Relaxed crystal structures

AgTaN2 (R-3m), relaxed in r2SCAN:
{"group": "R-3m", "cell": {"a": 3.139, "c": 18.9}, "sites": [["Ag", "3a", 0, 0, 0], ["Ta", "3b", 0, 0, 0.5], ["N", "6c", 0, 0, 0.1112]]}

La2CTe (R-3m), relaxed in r2SCAN:
{"group": "R-3m", "cell": {"a": 4.118, "c": 22.254}, "sites": [["C", "3a", 0, 0, 0], ["Te", "3b", 0, 0, 0.5], ["La", "6c", 0, 0, 0.2687]]}

Mg2AsI (R-3m), relaxed in r2SCAN:
{"group": "R-3m", "cell": {"a": 4.091, "c": 20.744}, "sites": [["As", "3a", 0, 0, 0], ["I", "3b", 0, 0, 0.5], ["Mg", "6c", 0, 0, 0.2747]]}

Mg2AsI (R-3m), relaxed in r2SCAN:
{"group": "R-3m", "cell": {"a": 4.176, "c": 23.216}, "sites": [["I", "3a", 0, 0, 0], ["As", "3b", 0, 0, 0.5], ["Mg", "6c", 0, 0, 0.1171]]}

Mg2SbH (R-3m), relaxed in r2SCAN:
{"group": "R-3m", "cell": {"a": 4.488, "c": 17.95}, "sites": [["H", "3a", 0, 0, 0], ["Sb", "3b", 0, 0, 0.5], ["Mg", "6c", 0, 0, 0.0995]]}

Sr2PH (R-3m), relaxed in r2SCAN:
{"group": "R-3m", "cell": {"a": 4.391, "c": 19.144}, "sites": [["P", "3a", 0, 0, 0], ["H", "3b", 0, 0, 0.5], ["Sr", "6c", 0, 0, 0.252]]}

CaGeSe2 (R-3m), relaxed in r2SCAN:
{"group": "R-3m", "cell": {"a": 4.103, "c": 20.222}, "sites": [["Ca", "3a", 0, 0, 0], ["Ge", "3b", 0, 0, 0.5], ["Se", "6c", 0, 0, 0.2466]]}
